Relaxed structures from a DFT study of B on Si's site next to C on Si's site in Si3N4 (P63/m)

They can include metastable forms, forms that only their symmetry keeps from distorting, and reference structures, such as a clean host or a free molecule. Many lattices were held, and may come from another functional. Learned potentials proposed many of the starting structures, and made any amorphous part.

A supercell with the defect (1 B, 1 C, 48 N and 34 Si atoms, charge +1, net moment 2 μB), relaxed in HSE06:
84
Lattice="3.8027 -6.5865 -5.8122 3.8027 6.5865 -5.8122 7.6055 0 5.8122" pbc="T T T"
N 6.227 -1.947 -9.467
N 6.58 2.202 -9.432
Si 9.979 -1.197 -8.1
Si 5.395 -1.511 -7.986
Si 7.399 2.683 -7.982
N 10.005 -0.242 -6.635
Si 9.841 1.483 -6.578
Si 7.804 -2.711 -6.524
N 6.23 -1.98 -6.529
Si 5.185 1.159 -6.526
N 6.591 2.195 -6.525
N 5.154 -4.536 -5.085
Si 3.555 -3.869 -5.082
N 8.613 -2.193 -5.082
N 11.406 -2.202 -5.134
Si 5.406 -1.523 -5.053
Si 12.981 -1.501 -5.117
Si 10.018 -1.17 -5.126
N 5.225 0.208 -5.076
N 12.81 0.223 -5.091
N 8.995 1.835 -5.105
Si 7.455 2.561 -5.09
N 8.06 4.266 -5.087
N 4.85 4.597 -5.096
C 5.6 5.747 -5.09
N 3.804 -2.167 -5.038
N 5.962 6.321 -3.867
Si 5.994 -5.038 -3.683
N 7.603 -4.434 -3.657
N 3.815 2.224 -3.666
N 6.595 2.189 -3.652
N 10.391 -4.416 -3.64
Si 7.813 -2.696 -3.612
N 6.221 -1.985 -3.58
N 10.017 -0.235 -3.645
Si 5.185 1.159 -3.63
Si 12.786 1.17 -3.63
Si 9.84 1.483 -3.629
N 11.402 2.209 -3.628
Si 3.993 3.932 -3.622
N 2.404 -0.202 -3.542
N 7.597 4.403 -2.336
Si 9.202 5.095 -2.27
N 5.176 -4.64 -2.206
Si 11.193 -3.918 -2.179
N 8.62 -2.182 -2.164
N 11.417 -2.203 -2.178
Si 10.029 -1.167 -2.17
N 5.197 0.218 -2.179
N 12.821 0.219 -2.171
N 8.995 1.972 -2.183
Si 7.407 2.673 -2.195
N 4.8 4.378 -2.18
Si 5.411 -1.499 -2.097
Si 2.374 -1.177 -2.081
N 3.795 -2.174 -2.027
Si 11.594 3.939 -0.764
N 10.016 4.635 -0.769
Si 8.975 -5.414 -0.737
N 7.594 -4.372 -0.731
N 10.384 -4.403 -0.726
Si 7.799 -2.643 -0.697
N 10.018 -0.197 -0.71
Si 5.21 1.111 -0.698
Si 2.19 1.545 -0.678
Si 9.824 1.527 -0.713
N 3.802 2.143 -0.714
N 6.592 2.182 -0.741
N 11.424 2.23 -0.684
N 6.248 -1.875 -0.623
N 2.164 -0.261 -0.493
N 8.661 -2.18 0.736
B 5.582 -1.4 0.723
N 5.248 0.118 0.721
N 8.989 1.965 0.743
Si 7.399 2.666 0.721
Si 10.033 -1.132 0.77
Si 7.786 -2.652 2.144
N 6.244 -1.877 2.075
Si 5.202 1.112 2.142
Si 9.823 1.524 2.202
N 8.598 -2.178 3.62
N 5.184 0.218 3.623
N 8.987 1.952 3.661

A supercell with the defect (1 B, 1 C, 48 N and 34 Si atoms, charge +1, net moment 2 μB), relaxed in PBEsol:
84
Lattice="3.8027 -6.5865 -5.8122 3.8027 6.5865 -5.8122 7.6055 0 5.8122" pbc="T T T"
N 6.241 -1.956 -9.468
N 6.564 2.201 -9.431
Si 9.989 -1.181 -8.104
Si 5.405 -1.524 -7.986
Si 7.38 2.684 -7.979
N 10.012 -0.232 -6.634
Si 9.826 1.494 -6.575
Si 7.821 -2.716 -6.526
N 6.24 -1.993 -6.529
Si 5.186 1.151 -6.523
N 6.573 2.213 -6.519
N 5.146 -4.527 -5.087
Si 3.539 -3.869 -5.081
N 8.627 -2.194 -5.081
N 11.408 -2.203 -5.135
Si 5.415 -1.538 -5.054
Si 12.991 -1.515 -5.115
Si 10.028 -1.159 -5.127
N 5.229 0.194 -5.077
N 12.803 0.21 -5.09
N 8.969 1.829 -5.104
Si 7.448 2.629 -5.089
N 8.049 4.29 -5.085
N 4.873 4.589 -5.097
C 5.622 5.747 -5.09
N 3.806 -2.168 -5.036
N 5.971 6.329 -3.867
Si 5.99 -5.03 -3.682
N 7.604 -4.436 -3.655
N 3.818 2.221 -3.67
N 6.578 2.204 -3.655
N 10.378 -4.42 -3.639
Si 7.827 -2.701 -3.612
N 6.229 -2 -3.579
N 10.025 -0.226 -3.645
Si 5.186 1.152 -3.634
Si 12.774 1.159 -3.63
Si 9.826 1.494 -3.631
N 11.396 2.209 -3.63
Si 4.016 3.927 -3.627
N 2.412 -0.19 -3.541
N 7.6 4.404 -2.328
Si 9.21 5.081 -2.266
N 5.162 -4.635 -2.206
Si 11.18 -3.92 -2.179
N 8.63 -2.178 -2.162
N 11.419 -2.205 -2.178
Si 10.039 -1.156 -2.169
N 5.2 0.206 -2.183
N 12.823 0.208 -2.17
N 8.985 1.981 -2.183
Si 7.39 2.674 -2.196
N 4.816 4.38 -2.18
Si 5.417 -1.511 -2.099
Si 2.382 -1.161 -2.079
N 3.795 -2.172 -2.032
Si 11.614 3.934 -0.76
N 10.029 4.627 -0.768
Si 8.962 -5.425 -0.737
N 7.588 -4.371 -0.729
N 10.369 -4.407 -0.725
Si 7.809 -2.646 -0.696
N 10.024 -0.185 -0.709
Si 5.204 1.097 -0.698
Si 9.821 1.54 -0.715
Si 2.188 1.553 -0.679
N 3.804 2.141 -0.718
N 6.579 2.179 -0.738
N 11.426 2.227 -0.685
N 6.249 -1.884 -0.617
N 2.173 -0.253 -0.494
N 8.673 -2.177 0.734
B 5.544 -1.434 0.723
N 5.241 0.1 0.72
N 8.982 1.974 0.743
Si 7.386 2.667 0.722
Si 10.044 -1.119 0.772
Si 7.797 -2.655 2.143
N 6.246 -1.882 2.071
Si 5.193 1.098 2.139
Si 9.821 1.537 2.201
N 8.608 -2.172 3.615
N 5.175 0.206 3.623
N 8.979 1.958 3.66

A supercell with the defect (1 B, 1 C, 48 N and 34 Si atoms, charge +1, net moment 2 μB), relaxed in RPBE:
84
Lattice="3.8027 -6.5865 -5.8122 3.8027 6.5865 -5.8122 7.6055 0 5.8122" pbc="T T T"
N 6.242 -1.951 -9.468
N 6.568 2.199 -9.431
Si 9.987 -1.183 -8.103
Si 5.406 -1.521 -7.986
N 5.222 0.21 -7.983
Si 7.383 2.684 -7.98
N 10.009 -0.234 -6.634
Si 9.826 1.491 -6.575
Si 7.818 -2.713 -6.526
N 6.241 -1.987 -6.529
Si 5.188 1.152 -6.524
N 6.575 2.211 -6.52
N 5.148 -4.528 -5.087
Si 3.543 -3.869 -5.081
N 8.623 -2.19 -5.081
N 11.409 -2.203 -5.135
Si 5.415 -1.534 -5.054
Si 12.991 -1.512 -5.115
Si 10.026 -1.161 -5.127
N 5.235 0.196 -5.078
N 12.808 0.213 -5.09
N 8.968 1.824 -5.104
Si 7.447 2.62 -5.088
N 8.042 4.29 -5.085
N 4.872 4.583 -5.097
C 5.618 5.746 -5.09
N 3.806 -2.167 -5.036
N 5.97 6.329 -3.863
Si 5.99 -5.031 -3.681
N 7.604 -4.435 -3.654
N 3.816 2.22 -3.669
N 6.58 2.202 -3.654
N 10.382 -4.423 -3.639
Si 7.825 -2.698 -3.612
N 6.229 -1.994 -3.579
N 10.022 -0.228 -3.645
Si 5.188 1.152 -3.634
Si 12.777 1.161 -3.63
Si 9.826 1.491 -3.631
N 11.395 2.209 -3.63
Si 4.012 3.926 -3.626
N 2.409 -0.193 -3.542
N 7.601 4.404 -2.328
Si 9.21 5.085 -2.265
N 5.162 -4.639 -2.206
Si 11.182 -3.921 -2.179
N 8.626 -2.175 -2.162
N 11.42 -2.205 -2.179
Si 10.037 -1.157 -2.169
N 5.202 0.209 -2.183
N 8.984 1.976 -2.183
Si 7.392 2.673 -2.195
N 4.813 4.381 -2.18
Si 5.417 -1.508 -2.1
Si 2.381 -1.163 -2.08
N 3.796 -2.172 -2.032
Si 11.611 3.933 -0.761
N 10.029 4.631 -0.767
Si 8.965 -5.424 -0.736
N 7.587 -4.371 -0.728
N 10.373 -4.409 -0.725
Si 7.807 -2.644 -0.696
N 10.021 -0.188 -0.709
Si 5.205 1.099 -0.698
Si 9.82 1.536 -0.715
Si 2.188 1.552 -0.679
N 3.804 2.142 -0.718
N 6.582 2.177 -0.738
N 11.425 2.226 -0.686
N 6.25 -1.879 -0.619
N 2.172 -0.253 -0.498
N 8.67 -2.175 0.734
B 5.548 -1.428 0.723
N 5.239 0.104 0.72
N 8.98 1.967 0.743
Si 7.388 2.665 0.722
Si 10.041 -1.121 0.771
Si 7.795 -2.653 2.143
N 6.248 -1.877 2.073
Si 5.195 1.1 2.139
Si 9.82 1.533 2.2
N 8.605 -2.171 3.615
N 5.178 0.209 3.624
N 8.978 1.953 3.66

A supercell with the defect (1 B, 1 C, 48 N and 34 Si atoms, charge +1, net moment 2 μB), relaxed in r2SCAN:
84
Lattice="3.8027 -6.5865 -5.8122 3.8027 6.5865 -5.8122 7.6055 0 5.8122" pbc="T T T"
N 6.228 -1.945 -9.466
N 6.58 2.205 -9.431
Si 9.981 -1.199 -8.101
Si 5.395 -1.507 -7.984
Si 7.398 2.684 -7.98
N 10.004 -0.244 -6.635
Si 9.836 1.481 -6.58
Si 7.803 -2.71 -6.527
N 6.23 -1.978 -6.528
Si 5.191 1.164 -6.525
N 6.59 2.204 -6.521
N 5.156 -4.537 -5.088
Si 3.557 -3.869 -5.082
N 8.613 -2.195 -5.083
N 11.407 -2.204 -5.132
Si 5.406 -1.52 -5.053
Si 12.982 -1.5 -5.114
Si 10.018 -1.172 -5.126
N 5.228 0.21 -5.077
N 12.809 0.223 -5.091
N 8.988 1.832 -5.105
Si 7.458 2.587 -5.088
N 8.052 4.277 -5.085
N 4.856 4.588 -5.097
C 5.607 5.741 -5.091
N 3.804 -2.166 -5.039
N 5.967 6.318 -3.867
Si 5.995 -5.042 -3.684
N 7.602 -4.435 -3.656
N 3.816 2.224 -3.666
N 6.596 2.195 -3.651
N 10.39 -4.42 -3.638
Si 7.812 -2.697 -3.613
N 6.22 -1.985 -3.58
N 10.018 -0.236 -3.645
Si 5.191 1.163 -3.631
Si 12.787 1.173 -3.631
Si 9.838 1.483 -3.629
N 11.4 2.209 -3.63
Si 3.994 3.932 -3.624
N 2.405 -0.202 -3.542
N 7.6 4.402 -2.327
Si 9.203 5.095 -2.267
N 5.173 -4.642 -2.208
Si 11.192 -3.921 -2.178
N 8.619 -2.183 -2.164
N 11.417 -2.203 -2.177
Si 10.028 -1.167 -2.168
N 5.199 0.219 -2.182
N 12.823 0.223 -2.171
N 8.997 1.971 -2.182
Si 7.409 2.67 -2.192
N 4.801 4.377 -2.182
Si 5.411 -1.496 -2.099
Si 2.374 -1.175 -2.081
N 3.795 -2.172 -2.032
Si 11.596 3.936 -0.764
N 10.019 4.636 -0.767
Si 8.974 -5.415 -0.738
N 7.591 -4.374 -0.732
N 10.382 -4.403 -0.724
Si 7.798 -2.647 -0.698
N 10.018 -0.197 -0.708
Si 5.21 1.111 -0.699
Si 2.193 1.542 -0.679
Si 9.826 1.526 -0.713
N 3.802 2.145 -0.716
N 6.593 2.179 -0.738
N 11.425 2.229 -0.687
N 6.245 -1.878 -0.624
N 2.168 -0.262 -0.495
N 8.66 -2.18 0.734
B 5.562 -1.411 0.723
N 5.243 0.117 0.719
N 8.991 1.964 0.744
Si 7.402 2.662 0.724
Si 10.032 -1.133 0.772
Si 7.786 -2.653 2.143
N 6.243 -1.877 2.077
Si 5.2 1.109 2.14
Si 9.826 1.524 2.203
N 8.599 -2.178 3.618
N 5.181 0.217 3.623
N 8.986 1.951 3.661
